Relaxed structures: amorphous SiO2/HfO2 with an oxide layer of 75% B and 25% Na

Each slab has the added oxide between SiO2 below and HfO2 above. Learned potentials melted, quenched and relaxed it. DFT then relaxed only its middle, for up to 12 steps.

A slab (B6Hf24Na2O106Si24), relaxed in r2SCAN:
162
Lattice="10.5 0 0 0 10.5 0 0 0 29" pbc="T T F"
O 7.79 6.24 5.508
O 10.41 6.859 5.498
O 4.939 6.402 5.56
O 6.233 4.165 5.733
O 9.533 4.225 5.838
O 2.525 7.428 5.883
O 0.733 9.463 5.87
O 2.498 0.951 6.048
O 7.831 2.153 6.13
Si 6.339 5.727 6.063
Si 9.263 5.832 6.091
O 10.414 1.648 6.155
Si 0.988 7.881 6.219
O 5.089 1.95 6.292
Si 1.001 0.464 6.496
Si 6.422 2.822 6.601
Si 9.294 2.764 6.564
Si 3.802 6.824 6.675
Si 3.625 1.691 6.96
O 2.949 3.075 7.446
O 4.55 7.909 7.64
O 3.467 5.588 7.708
O 6.349 5.993 7.67
O 9.305 6.053 7.715
O 0.857 7.606 7.821
O 0.977 0.293 8.102
O 1.061 4.887 8.058
O 7.126 8.416 8.145
O 3.947 0.714 8.193
O 9.174 3.035 8.188
O 6.599 3.22 8.188
Si 2.572 4.368 8.321
Si 5.906 7.375 8.375
Si 0.24 6.236 8.451
O 9.079 9.995 8.833
O 6.504 0.295 8.938
Si 7.905 3.385 9.165
Si 7.565 9.588 9.164
Si 4.968 0.56 9.387
Si 0.088 10.315 9.426
O 2.892 4.335 9.88
O 8.452 4.763 9.853
O 0.035 6.372 10.015
O 5.691 7.182 9.999
O 4.497 9.759 10.192
O 4.653 1.864 10.261
O 0.734 9.052 10.279
O 10.47 0.984 10.546
O 7.434 2.641 10.583
Na 3.52 6.714 10.574
Si 9.759 5.123 10.738
O 7.486 8.954 10.665
O 0.412 3.96 10.805
Si 1.974 4.108 11.226
Si 6.465 7.879 11.333
Si 4.13 2.089 11.782
O 2.899 8.664 11.794
Si 1.274 8.812 11.835
Si 4.204 9.607 11.782
O 2.682 2.813 11.877
O 2.155 5.559 11.953
Si 6.871 2.89 12.137
Si 10.421 0.878 12.204
O 9.378 5.663 12.168
O 7.068 6.716 12.213
O 5.255 3.103 12.303
O 5.412 8.668 12.281
O 4.053 0.583 12.438
O 0.86 7.459 12.62
O 0.966 10.185 12.609
O 8.995 0.298 12.697
O 7.485 4.184 12.834
O 0.207 2.291 12.866
B 1.231 6.144 12.889
O 7.096 1.588 13.049
Si 8.016 5.699 13.068
B 8.094 0.822 13.586
O 0.807 5.344 13.855
Hf 0.396 3.453 14.504
O 8.316 6.049 14.57
O 8.134 0.568 14.926
O 2.113 2.593 14.988
O 6.333 7.902 15.194
O 9.441 2.475 15.361
B 8.859 1.349 15.849
O 4.128 8.517 16.019
B 5.456 8.209 16.154
B 2.067 3.086 16.28
O 1.103 4.11 16.385
Hf 7.694 6.791 16.382
Na 4.285 1.105 16.644
O 6.516 5.424 16.969
B 3.13 8.669 16.982
O 8.929 0.901 17.13
O 2.72 2.569 17.311
O 2.69 9.924 17.276
O 6.049 8.175 17.443
O 9.357 6.117 17.506
O 8.67 8.442 17.503
O 2.6 7.608 17.662
O 5.713 2.922 17.858
O 9.37 3.418 17.996
O 5.792 0.188 18.082
Hf 0.228 4.818 18.135
Hf 7.626 10.11 18.072
O 2.306 4.897 18.656
Hf 6.047 4.699 18.767
O 0.939 1.215 19.127
Hf 9.151 7.394 19.214
Hf 2.244 10.181 19.217
Hf 9.545 2.079 19.32
Hf 2.515 2.88 19.309
O 4.598 6.199 19.288
O 7.342 6.416 19.332
Hf 5.759 1.789 19.409
Hf 2.497 6.741 19.427
Hf 5.734 7.809 19.42
O 7.812 1.009 19.508
O 3.692 1.132 19.48
O 0.431 6.393 19.494
O 3.907 8.766 19.833
O 7.584 8.897 19.809
O 0.75 8.966 19.835
O 0.548 3.583 19.877
O 4.329 3.605 19.896
O 7.313 3.581 19.881
O 2.337 2.364 21.488
O 5.834 2.362 21.487
O 9.335 2.363 21.489
O 2.333 7.613 21.489
O 5.836 7.613 21.491
O 9.335 7.613 21.491
O 2.339 4.889 21.681
O 5.835 4.888 21.684
O 9.336 4.886 21.687
O 2.337 10.138 21.683
O 5.838 10.138 21.683
O 9.335 10.137 21.688
Hf 0.587 3.774 21.972
Hf 4.086 3.774 21.972
Hf 7.585 3.775 21.972
Hf 0.586 9.024 21.975
Hf 4.086 9.025 21.973
Hf 7.586 9.024 21.977
Hf 2.337 1.111 23.071
Hf 5.837 1.109 23.071
Hf 9.336 1.109 23.072
Hf 2.338 6.358 23.071
Hf 5.836 6.359 23.073
Hf 9.337 6.359 23.073
O 0.587 2.401 23.442
O 4.086 2.402 23.444
O 7.582 2.401 23.443
O 0.586 7.649 23.445
O 4.082 7.652 23.443
O 7.585 7.651 23.448
O 0.589 5.209 23.497
O 4.087 5.211 23.5
O 7.584 5.212 23.497
O 0.587 10.461 23.498
O 4.087 10.462 23.497
O 7.585 10.462 23.502

A slab (B6Hf24Na2O106Si24), relaxed in r2SCAN:
162
Lattice="10.5 0 0 0 10.5 0 0 0 29" pbc="T T F"
O 7.074 5.351 5.482
O 8.519 3.264 5.553
O 4.987 6.878 5.642
O 9.658 9.838 5.674
O 0.181 1.954 5.822
O 0.359 4.674 5.834
O 10.15 7.222 5.845
O 5.812 2.971 5.92
O 2.232 6.563 5.912
O 7.643 7.976 5.923
O 3.707 4.437 5.957
Si 6.57 6.749 6.133
Si 9.993 3.36 6.245
Si 7.146 3.866 6.151
Si 3.713 6.039 6.305
Si 9.18 8.419 6.349
Si 0.732 6.16 6.414
Si 0.029 0.477 6.473
O 3.584 1.677 6.565
Si 4.358 3.107 6.654
O 1.559 10.446 6.682
Si 2.772 0.63 7.524
O 6.54 6.491 7.721
O 7.267 3.893 7.775
O 9.779 0.637 7.918
O 9.819 3.483 7.856
O 3.912 6.239 7.909
O 0.684 6.24 8.044
O 9.44 8.628 7.968
O 3.672 9.899 8.125
O 4.418 3.445 8.224
Si 8.556 4.02 8.73
Si 5.299 6.483 8.733
O 2.139 1.494 8.752
Si 9.726 9.904 8.994
O 8.817 5.601 9.053
O 5.328 8.011 9.286
Si 10.298 6.197 9.408
Si 4.251 9.2 9.465
O 0.707 10.005 9.734
Si 4.468 3.901 9.784
O 5.408 5.256 9.805
O 8.628 0.105 9.963
O 8.376 2.93 9.961
Si 1.396 0.961 10.109
O 10.283 7.62 10.229
O 3.081 8.486 10.319
O 4.914 10.434 10.275
O 0.313 5.131 10.519
O 4.936 2.556 10.582
O 3.144 4.313 10.648
Si 8.998 1.585 10.651
O 0.13 1.814 10.663
Si 4.295 1.175 11.126
O 2.656 1.014 11.158
Si 10.487 8.013 11.828
Si 2.989 8.054 11.877
Si 10.49 5.115 12.123
O 3.167 6.468 12.112
O 8.448 1.221 12.151
Si 2.895 4.865 12.17
O 9.427 9.163 12.15
O 1.477 8.496 12.27
O 9.17 4.292 12.533
O 6.827 9.599 12.454
O 4.889 0.913 12.621
O 10.201 6.639 12.623
O 1.389 4.571 12.713
O 4.187 8.82 12.672
Si 8.324 10.175 12.755
Si 5.344 9.89 13.053
O 3.799 4.118 13.29
B 8.468 4.524 13.719
O 7.09 4.708 13.683
Na 6.375 2.28 14.208
O 8.6 10.296 14.33
B 3.377 3.691 14.559
O 5.518 10.015 14.638
O 2.653 2.531 14.686
O 9.072 4.53 14.915
B 6.705 5.082 15.003
B 9.187 0.785 15.113
O 6.576 6.386 15.317
O 0.041 0.688 15.376
O 8.38 1.79 15.529
O 3.75 4.378 15.661
B 5.154 9.191 15.673
O 6.593 4.065 15.922
Hf 1.466 1.854 16.095
O 3.895 9.193 16.135
O 6.165 8.489 16.318
O 0.025 3.078 16.61
Hf 8.417 3.522 16.59
B 6.345 6.979 16.583
O 5.234 6.301 17.348
O 2.117 0.549 17.512
Na 0.446 9.393 17.492
Hf 3.914 4.73 17.604
O 7.402 7.137 17.613
O 5.726 0.418 17.724
O 9.24 5.033 17.783
O 2.045 5.684 17.754
O 8.889 10.305 17.849
O 2.327 3.081 17.909
Hf 3.875 9.82 18.037
Hf 0.577 4.29 18.17
Hf 7.169 9.307 18.16
O 7.78 2.493 18.402
O 4.968 3.355 18.541
O 0.064 7.652 18.75
O 2.564 8.646 18.827
O 5.266 8.657 18.917
Hf 5.867 1.765 19.176
Hf 8.938 6.606 19.2
Hf 9.126 1.195 19.27
Hf 1.92 1.55 19.337
O 0.168 2.679 19.327
Hf 5.826 6.774 19.342
Hf 1.858 6.945 19.337
O 3.907 5.817 19.646
O 3.86 0.734 19.651
O 7.626 8.114 19.734
O 0.449 0.234 19.776
O 7.33 0.322 19.836
O 7.295 5.451 19.843
O 0.358 5.428 19.863
O 2.114 1.489 21.439
O 5.619 1.486 21.439
O 9.117 1.489 21.442
O 2.114 6.74 21.441
O 5.619 6.736 21.436
O 9.12 6.737 21.436
O 2.117 4.21 21.636
O 5.617 4.209 21.629
O 9.118 4.209 21.638
O 2.116 9.461 21.638
O 5.618 9.458 21.632
O 9.116 9.46 21.633
Hf 0.365 0.076 21.925
Hf 3.868 0.073 21.921
Hf 7.367 0.075 21.923
Hf 0.368 5.325 21.924
Hf 3.867 5.324 21.92
Hf 7.368 5.323 21.919
Hf 2.117 2.737 23.025
Hf 5.617 2.738 23.022
Hf 9.117 2.738 23.028
Hf 2.116 7.988 23.026
Hf 5.618 7.986 23.022
Hf 9.116 7.987 23.022
O 0.367 1.443 23.399
O 3.866 1.441 23.394
O 7.367 1.443 23.398
O 3.868 3.883 23.447
O 7.363 3.886 23.449
O 0.365 6.693 23.399
O 3.869 6.69 23.395
O 7.368 6.692 23.392
O 0.364 9.135 23.45
O 3.868 9.133 23.448
O 7.366 9.134 23.449
O 0.367 3.886 23.452

A slab (B6Hf24Na2O106Si24), relaxed in r2SCAN:
162
Lattice="10.5 0 0 0 10.5 0 0 0 28" pbc="T T F"
O 1.726 0.815 5.106
O 8.563 4.352 5.16
O 8.873 7.211 5.239
O 9.904 9.843 5.228
O 4.494 1.259 5.305
O 7.326 1.817 5.43
O 9.898 2.016 5.464
O 2.766 3.223 5.488
O 5.592 3.574 5.711
Si 0.227 0.651 5.768
Si 2.967 1.622 5.799
Si 8.563 2.838 5.846
Si 8.208 5.837 5.816
O 6.58 5.995 5.769
Si 5.797 2.002 5.973
O 1.761 5.754 5.992
Si 9.53 8.482 6.055
Si 2.728 4.519 6.441
Si 5.654 4.928 6.577
O 0.451 7.987 6.609
O 4.114 5.325 6.703
Si 1.43 6.865 7.143
O 8.553 8.902 7.268
O 0.432 0.506 7.384
O 2.876 1.287 7.393
O 8.64 5.703 7.387
O 5.712 1.647 7.544
O 8.455 3.114 7.459
O 2.737 7.598 7.774
O 2.188 3.916 7.856
O 6.353 4.644 8.023
Si 7.969 4.474 8.233
Si 1.719 0.686 8.368
O 0.811 6.047 8.395
O 6.681 10.021 8.686
Si 8.082 9.222 8.766
Si 6.263 1.049 8.901
O 1.779 9.694 8.949
Si 1.505 4.724 9.092
Si 2.758 8.453 9.14
O 4.244 9.009 9.353
O 9.173 10.289 9.374
O 7.511 1.855 9.521
O 2.011 1.6 9.685
O 8.088 4.632 9.835
O 7.764 8.077 9.867
O 5.091 0.893 9.982
O 0.482 3.825 9.971
O 2.606 5.2 10.187
Si 8.578 0.94 10.369
O 2.354 7.738 10.526
Si 4.577 9.989 10.589
O 9.677 1.897 11.011
Si 2.783 1.579 11.145
O 6.334 6.41 11.102
Si 7.23 5.041 11.178
Si 0.31 2.954 11.344
Si 2.201 6.332 11.277
Si 6.879 7.954 11.254
O 3.295 0.042 11.446
O 3.963 2.634 11.431
O 7.783 0.198 11.495
O 5.63 9.107 11.466
O 0.611 6.215 11.633
O 6.327 3.846 11.76
O 1.526 2.116 12.045
O 8.433 5.493 12.201
Si 5.176 2.908 12.517
O 10.405 3.916 12.607
Si 10.002 5.492 12.577
O 3.162 6.185 12.556
O 7.565 8.264 12.658
O 5.85 1.513 13.019
Hf 6.92 10.291 13.215
O 4.481 3.727 13.723
O 10.355 8.759 13.748
B 3.501 6.13 13.867
O 10.09 6.349 13.951
B 0.317 7.528 14.105
O 8.706 10.439 14.138
Na 7.517 6.629 14.28
Na 0.047 1.572 14.399
B 9.219 9.203 14.397
O 4.438 6.887 14.472
O 1.548 7.436 14.656
O 5.979 9.349 14.74
O 2.668 5.389 14.807
O 2.699 1.489 14.953
Hf 3.377 3.314 15.414
O 8.695 8.404 15.372
O 8.295 4.748 15.548
B 1.93 6.393 15.489
O 3.209 9.734 15.476
O 8.649 2.299 15.623
B 2.45 0.356 15.678
Hf 4.614 8.486 15.684
B 8.111 3.482 15.971
O 1.425 0.279 16.579
O 4.881 3.252 16.575
O 1.853 3.511 16.684
O 1.761 6.51 16.785
O 6.87 6.951 16.954
O 6.957 10.438 17.073
O 7.492 3.428 17.284
Hf 8.107 8.691 17.255
Hf 8.409 1.404 17.494
Hf 8.393 5.499 17.489
O 4.781 8.601 17.768
O 9.452 10.098 17.784
O 9.425 7.264 17.898
O 10.12 4.867 18.152
O 10.103 1.962 18.294
Hf 5.59 3.34 18.413
Hf 0.834 0.086 18.468
Hf 1.079 3.421 18.45
O 4.704 5.173 18.498
Hf 0.82 6.757 18.538
O 4.647 1.558 18.576
Hf 5.671 6.833 18.647
Hf 5.673 10.437 18.641
O 1.546 8.665 18.947
O 1.962 1.634 19.1
O 7.142 1.589 19.064
O 1.934 5.184 19.146
O 7.197 5.33 19.065
O 7.039 8.646 19.091
O 0.667 3.412 20.703
O 5.917 3.412 20.709
O 0.665 6.913 20.704
O 5.915 6.915 20.709
O 0.664 10.412 20.704
O 5.913 10.413 20.71
O 3.196 3.413 20.903
O 8.444 3.414 20.906
O 3.193 6.912 20.903
O 8.442 6.916 20.907
O 3.192 10.413 20.904
O 8.442 10.414 20.907
Hf 2.082 1.663 21.187
Hf 7.331 1.664 21.195
Hf 2.083 5.161 21.188
Hf 7.332 5.164 21.193
Hf 2.08 8.662 21.188
Hf 7.329 8.664 21.196
Hf 4.667 3.412 22.293
Hf 9.919 3.413 22.291
Hf 4.665 6.911 22.294
Hf 9.918 6.913 22.291
Hf 4.664 10.412 22.294
Hf 9.918 10.413 22.291
O 0.713 1.664 22.659
O 3.52 1.664 22.716
O 5.962 1.662 22.666
O 8.773 1.664 22.72
O 0.714 5.161 22.659
O 3.521 5.163 22.718
O 5.962 5.162 22.664
O 8.774 5.165 22.719
O 0.713 8.663 22.662
O 3.52 8.663 22.715
O 5.961 8.663 22.669
O 8.773 8.665 22.72

A slab (B6Hf24Na2O106Si24), relaxed in r2SCAN:
162
Lattice="10.5 0 0 0 10.5 0 0 0 28" pbc="T T F"
O 9.453 1.031 5.096
O 2.692 1.472 5.108
O 0.976 9.902 5.088
O 3.265 4.152 5.33
O 9.105 8.671 5.294
O 3.424 9.337 5.281
O 4.354 6.725 5.354
O 8.498 3.562 5.477
Si 9.963 10.041 5.607
O 0.69 3.065 5.726
Si 2.359 10.477 5.703
O 5.934 4.643 5.766
O 8.193 6.123 5.821
Si 9.647 2.476 5.891
Si 2.338 2.895 5.858
Si 4.397 5.188 5.969
Si 4.208 8.184 6.101
Si 7.524 4.675 6.206
Si 8.807 7.499 6.427
O 5.645 8.907 6.379
O 9.979 10.101 7.229
O 2.252 0.192 7.335
O 10.143 7.243 7.291
O 2.799 2.696 7.415
O 9.347 2.107 7.454
O 3.961 5.355 7.537
O 3.351 7.867 7.454
O 7.769 8.031 7.534
O 7.481 0.161 7.581
Si 6.704 9.219 7.564
O 7.533 4.379 7.792
Si 9.003 0.622 8.011
O 10.136 4.43 7.978
Si 2.952 1.328 8.279
Si 10.424 6.024 8.281
Si 3.072 6.487 8.289
O 1.5 6.109 8.423
O 4.458 0.77 8.543
Si 8.724 4.494 8.853
O 5.922 9.103 8.956
O 9.086 6.051 9.273
O 9.417 0.489 9.564
O 2.089 1.672 9.631
Si 5.112 10.273 9.703
O 3.589 6.814 9.799
O 8.365 3.595 10.123
O 6.152 0.679 10.526
O 9.278 8.535 10.621
O 4.072 9.418 10.611
Si 2.068 2.597 10.938
Si 9.571 10.114 10.92
O 0.821 3.609 11.043
Si 3.809 7.842 11.047
O 10.276 6.124 11.439
O 0.589 10.137 11.596
Si 7.822 3.838 11.653
O 6.693 4.997 11.682
Si 9.335 7.406 11.797
O 2.344 7.997 11.802
O 8.434 0.236 11.893
Si 6.955 0.916 11.91
O 3.214 2.55 11.935
O 5.122 7.263 11.862
Si 0.125 4.697 12.116
O 7.136 2.49 12.163
O 7.859 7.1 12.347
O 9.175 4.101 12.539
Si 6.37 6.378 12.528
Si 1.216 8.928 12.571
O 10.271 8.148 12.961
O 5.97 0.394 13.081
O 1.209 5.007 13.248
Na 3.892 1.571 13.875
B 2.373 4.53 13.876
O 3.479 5.281 13.901
O 7.358 9.207 13.937
O 1.886 9.23 13.992
O 6.068 6.042 14.063
B 6.237 9.942 14.064
O 1.382 1.28 14.277
O 2.283 3.364 14.557
B 1.16 2.551 14.685
Na 2.136 7.007 14.896
O 5.348 9.87 15.077
Hf 8.811 8.749 15.193
O 5.066 2.904 15.27
O 0.023 3.035 15.257
Hf 4.921 4.973 15.399
O 9.909 7.168 15.61
O 10.06 10.097 15.668
Hf 1.543 10.36 15.672
B 6.065 2.74 16.167
O 6.75 3.913 16.413
O 3.402 0.427 16.507
O 3.309 5.308 16.528
O 7.454 8.92 16.673
O 6.357 1.547 16.865
O 1.75 8.41 16.91
O 1.221 1.503 17.015
Hf 5.204 10.172 17.026
O 5.732 5.963 17.106
Hf 0.051 3.148 17.241
O 0.764 5.044 17.254
Hf 0.086 6.957 17.441
O 4.832 8.23 17.554
O 8.726 3.354 17.993
B 5.153 6.883 18.045
O 8.703 6.474 18.128
Hf 7.257 4.926 18.188
O 9.393 0.698 18.328
O 3.672 3.14 18.292
Hf 2.65 4.874 18.35
O 9.747 8.844 18.271
Hf 2.661 1.474 18.454
Hf 7.756 8.377 18.52
B 10.237 10.139 18.483
Hf 7.624 1.648 18.569
Hf 2.91 8.382 18.592
O 3.948 6.527 18.769
O 3.79 10.248 18.806
O 6.66 10.249 18.862
O 1.215 3.181 18.985
O 1.407 6.848 19.029
O 6.346 6.896 19.025
O 1.03 10.242 18.972
O 6.465 3.278 19.073
O 2.437 1.518 20.66
O 7.688 1.517 20.662
O 2.437 5.011 20.658
O 7.686 5.013 20.663
O 2.435 8.516 20.656
O 7.684 8.515 20.661
O 5.159 1.512 20.85
O 10.409 1.52 20.856
O 5.158 5.009 20.855
O 10.407 5.015 20.854
O 5.157 8.511 20.852
O 10.407 8.516 20.856
Hf 1.026 3.268 21.144
Hf 6.276 3.261 21.143
Hf 1.021 6.765 21.14
Hf 6.272 6.761 21.144
Hf 1.023 10.267 21.142
Hf 6.274 10.263 21.143
Hf 3.691 1.511 22.244
Hf 8.94 1.516 22.247
Hf 3.688 5.009 22.244
Hf 8.939 5.014 22.247
Hf 3.686 8.51 22.241
Hf 8.936 8.514 22.246
O 2.396 3.265 22.619
O 7.645 3.265 22.62
O 2.392 6.766 22.611
O 7.641 6.768 22.618
O 2.393 10.262 22.615
O 7.642 10.265 22.618
O 4.838 3.258 22.669
O 10.088 3.268 22.673
O 4.833 6.759 22.667
O 10.084 6.764 22.669
O 4.835 10.261 22.665
O 10.084 10.267 22.668

A slab (B6Hf24Na2O106Si24), relaxed in r2SCAN:
162
Lattice="10.5 0 0 0 10.5 0 0 0 29" pbc="T T F"
O 9.097 1.572 5.435
O 8.231 4.339 5.523
O 7.171 6.848 5.525
O 8.261 9.441 5.58
O 0.413 10.182 5.824
Si 9.341 0.075 6.086
Si 8.939 3.014 6.227
O 5.529 4.785 6.195
Si 7.1 5.345 6.205
Si 7.196 8.347 6.213
O 5.653 8.899 6.231
O 3.192 10.084 6.176
O 5.599 0.946 6.409
O 2.897 3.779 6.648
O 10.487 3.394 6.738
Si 4.717 10.113 6.796
Si 1.708 10.411 6.808
O 1.726 1.472 7.246
O 7.702 2.66 7.25
Si 1.526 3.075 7.312
Si 4.393 4.19 7.254
Si 6.295 1.896 7.547
O 9.164 0.213 7.704
O 7.702 8.119 7.742
O 7.541 5.536 7.765
O 5.116 2.912 7.949
O 1.435 9.415 8.064
O 4.487 10.1 8.405
O 4.138 5.215 8.486
O 6.744 0.899 8.739
Si 7.386 6.855 8.709
O 1.603 3.578 8.845
Si 8.28 0.438 9.024
O 5.848 6.997 9.208
Si 1.629 9.297 9.663
Si 4.757 5.932 9.802
O 8.917 1.626 9.926
O 8.478 6.675 9.864
O 1.246 7.793 10.047
O 8.132 9.679 10.034
Si 4.424 10.242 9.99
O 3.088 9.415 10.332
O 4.111 1.284 10.365
Si 1.281 3.917 10.366
O 0.784 10.413 10.493
O 3.64 6.782 10.595
O 10.281 3.564 10.767
O 1.389 5.437 10.781
O 5.607 9.622 10.834
O 5.312 4.818 10.858
Si 2.096 6.826 11.017
O 2.38 3.133 11.206
Si 9.381 2.348 11.268
Si 7.152 9.518 11.362
Si 8.527 6.979 11.45
Si 3.4 1.985 11.627
O 7.292 7.939 11.8
O 9.903 7.706 11.852
Si 0.969 0.328 12.065
O 8.222 2.962 12.224
O 10.279 1.42 12.287
O 8.46 5.596 12.251
O 2.456 0.905 12.414
Si 4.971 4.298 12.388
O 4.575 2.709 12.46
O 1.876 7.252 12.639
O 7.386 10.469 12.579
O 3.775 5.141 13.021
Si 7.913 4.338 13.059
Si 0.416 8.012 13.062
O 0.727 9.597 13.072
O 6.324 4.439 13.271
Na 8.527 1.22 13.898
O 4.983 7.586 14.021
Na 5.68 9.767 13.961
O 10.311 7.46 14.418
O 8.646 4.247 14.476
Hf 3.321 6.44 14.45
B 5.735 7.037 15.019
O 7.067 7.279 15.181
O 2.445 7.947 15.498
O 2.225 5.155 15.628
B 9.31 4.331 15.676
O 7.379 0.81 15.823
O 4.957 6.209 15.846
Hf 8.876 7.658 15.771
O 9.014 9.654 15.759
O 9.769 3.191 16.229
O 5.225 10.232 16.191
O 9.461 5.561 16.306
B 8.556 0.227 16.424
B 6.28 0.48 16.576
B 2.445 7.805 16.815
B 2.328 4.672 16.861
O 9.046 0.783 17.555
O 3.488 4.528 17.555
O 1.348 7.489 17.623
O 3.607 7.888 17.609
O 1.386 1.106 17.733
O 1.189 4.364 17.747
O 6.365 4.504 17.818
O 9.091 7.676 17.767
Hf 10.408 2.349 17.929
O 6.252 7.728 17.935
O 6.35 0.602 17.958
Hf 5.081 5.941 18.05
Hf 5.107 9.382 18.144
Hf 10.302 6.107 18.198
O 8.81 2.676 19.191
O 3.529 9.746 19.266
O 8.793 5.756 19.387
Hf 2.289 0.854 19.468
Hf 7.734 0.867 19.47
O 3.48 2.476 19.502
Hf 2.549 4.17 19.502
Hf 7.372 4.187 19.472
O 3.568 6.049 19.54
Hf 7.697 7.843 19.457
Hf 2.332 7.879 19.505
O 8.602 9.578 19.653
O 0.927 2.62 19.845
O 6.241 6.018 19.913
O 0.981 6.17 19.874
O 6.14 9.404 19.899
O 6.398 2.469 19.997
O 1.139 9.469 19.954
O 2.156 0.775 21.566
O 7.408 0.782 21.573
O 2.158 4.279 21.567
O 7.408 4.272 21.572
O 2.158 7.777 21.571
O 7.407 7.777 21.572
O 4.88 0.778 21.762
O 10.129 0.776 21.761
O 4.88 4.276 21.765
O 10.131 4.278 21.764
O 4.881 7.776 21.766
O 10.129 7.777 21.765
Hf 0.745 2.527 22.048
Hf 5.998 2.527 22.058
Hf 0.746 6.028 22.053
Hf 5.995 6.026 22.055
Hf 0.745 9.527 22.051
Hf 5.995 9.528 22.053
Hf 3.409 0.775 23.151
Hf 8.661 0.776 23.156
Hf 3.408 4.275 23.154
Hf 8.661 4.276 23.157
Hf 3.41 7.775 23.155
Hf 8.66 7.776 23.155
O 2.115 2.527 23.521
O 7.366 2.53 23.535
O 2.115 6.027 23.528
O 7.366 6.028 23.528
O 2.115 9.531 23.526
O 7.365 9.53 23.526
O 4.556 2.524 23.58
O 9.809 2.526 23.576
O 4.556 6.025 23.579
O 9.807 6.027 23.579
O 4.556 9.526 23.577
O 9.807 9.527 23.579

A slab (B6Hf24Na2O106Si24), relaxed in r2SCAN:
162
Lattice="10.5 0 0 0 10.5 0 0 0 29" pbc="T T F"
O 8.393 4.509 5.415
O 8.244 7.063 5.405
O 7.973 9.884 5.49
O 0.347 5.81 5.626
O 7.394 2.097 5.757
O 5.726 4.216 5.89
O 3.001 4.612 5.919
Si 9.213 5.822 5.941
O 9.852 1.128 6.093
Si 7.237 3.66 6.194
Si 8.273 8.459 6.247
Si 8.248 0.815 6.266
O 0.649 3.451 6.337
Si 1.443 4.853 6.43
O 4.195 2.248 6.526
Si 4.308 3.884 6.613
O 9.821 8.393 6.683
Si 0.405 1.994 6.973
O 1.873 1.411 7.224
O 1.326 9.439 7.493
Si 3.43 1.327 7.614
O 9.158 5.789 7.568
O 7.431 8.527 7.662
O 3.8 10.243 7.718
O 7.784 0.582 7.82
O 7.485 3.846 7.807
O 1.698 5.361 7.96
Si 0.031 8.687 8.086
O 4.382 4.26 8.217
O 3.086 7.684 8.281
Si 2.68 9.255 8.341
O 10.147 2.132 8.369
Si 8.338 4.94 8.664
Si 7.905 9.722 8.7
Si 1.965 6.646 8.899
O 0.535 7.417 8.956
O 9.495 9.501 9.03
O 3.798 1.893 9.086
Si 4.341 3.343 9.545
O 9.258 4.129 9.702
O 7.416 5.782 9.702
Si 10.05 2.746 9.85
O 6.949 9.678 9.956
O 2.857 9.754 10.003
O 5.804 3.181 10.204
O 1.025 3.179 10.256
O 2.499 6.24 10.326
O 3.364 3.651 10.801
O 9.507 1.729 10.983
Si 3.402 0.175 11.287
O 4.809 1.011 11.284
Si 7.374 6.054 11.308
Si 2.075 2.86 11.414
O 7.951 7.587 11.39
Si 7.315 9.071 11.409
O 2.248 1.266 11.574
Si 5.713 2.331 11.607
O 5.907 5.806 11.918
Si 2.284 6.346 11.925
O 7.15 1.784 11.961
O 8.509 9.997 11.968
Si 8.597 1.14 12.202
O 0.869 5.578 12.22
O 5.933 8.936 12.165
O 8.38 5.216 12.266
Na 10.211 8.223 12.338
O 2.045 7.838 12.417
O 3.457 5.537 12.646
O 5.157 3.359 12.733
O 1.519 3.383 12.85
O 3.661 9.928 12.772
B 0.65 4.441 12.96
Si 4.943 4.972 12.967
B 9.165 5.456 13.358
Si 5.133 9.453 13.465
O 8.977 1.267 13.727
O 10.025 4.436 13.714
O 9.235 6.691 13.978
O 4.536 8.141 14.236
Hf 2.355 8.653 14.33
O 0.459 9.19 14.313
O 6.127 10.348 14.326
O 5.098 5.253 14.526
B 8.38 7.504 14.714
O 8.7 8.835 14.941
O 7.204 7.029 15.127
B 9.967 9.515 15.169
Hf 7.809 0.613 15.264
O 2.244 6.982 15.381
O 2.946 9.992 15.611
O 6.987 2.253 15.687
Hf 5.342 6.935 15.666
Na 3.258 4.288 15.854
O 9.854 0.035 16.031
B 1.204 6.52 16.203
O 1.126 5.193 16.467
O 0.324 7.415 16.753
O 10.468 2.59 16.935
O 5.307 8.456 16.936
O 4.398 2.927 17.205
O 4.469 5.888 17.25
O 7.796 0.384 17.433
Hf 3.544 10.014 17.458
O 5.328 0.381 17.633
Hf 6.288 2.212 17.573
O 6.473 4.61 17.875
O 8.07 7.905 17.931
Hf 9.7 1.233 18.093
Hf 0.533 4.066 18.09
B 5.361 5.331 18.161
Hf 6.62 9.274 18.198
O 2.963 8.322 18.348
O 2.625 0.98 18.364
O 8.163 2.648 18.51
Hf 9.858 7.588 18.496
O 2.461 4.353 18.608
O 9.518 5.35 18.642
Hf 3.507 2.658 18.919
O 10.223 9.585 19.049
Hf 3.184 6.62 19.123
O 0.299 2.302 19.444
O 5.033 5.68 19.44
O 5.407 2.349 19.456
Hf 7.87 4.492 19.451
O 1.235 6.462 19.5
O 5.858 8.91 19.881
O 7.417 6.201 20.528
O 9.574 7.515 20.628
O 9.036 3.623 20.878
O 3.9 3.909 21.016
O 6.531 0.528 21.125
O 6.428 3.975 21.135
O 3.968 7.379 21.14
Hf 10.325 9.44 21.09
O 3.918 0.53 21.176
O 9.238 0.632 21.154
Hf 0.476 5.998 21.342
O 1.146 4.002 21.359
Hf 5.408 2.256 21.512
Hf 5.514 5.79 21.542
Hf 0.076 2.2 21.619
O 1.218 0.343 21.683
O 1.24 7.947 21.889
Hf 5.315 9.469 21.854
Hf 8.089 7.211 22.213
O 6.113 7.738 22.343
Hf 8 3.903 22.537
O 9.393 5.635 22.549
Hf 7.868 0.59 22.69
Hf 2.694 4.005 22.661
O 8.828 9.11 22.652
Hf 2.793 0.726 22.822
Hf 2.934 7.352 22.798
O 6.762 2.342 23.02
O 6.963 5.577 23.039
O 4.041 2.326 23.052
O 4.119 5.617 23.061
O 1.664 5.761 23.103
O 1.563 2.335 23.224
O 9.237 2.259 23.171
O 3.495 9.307 23.247
O 6.252 10.146 23.429
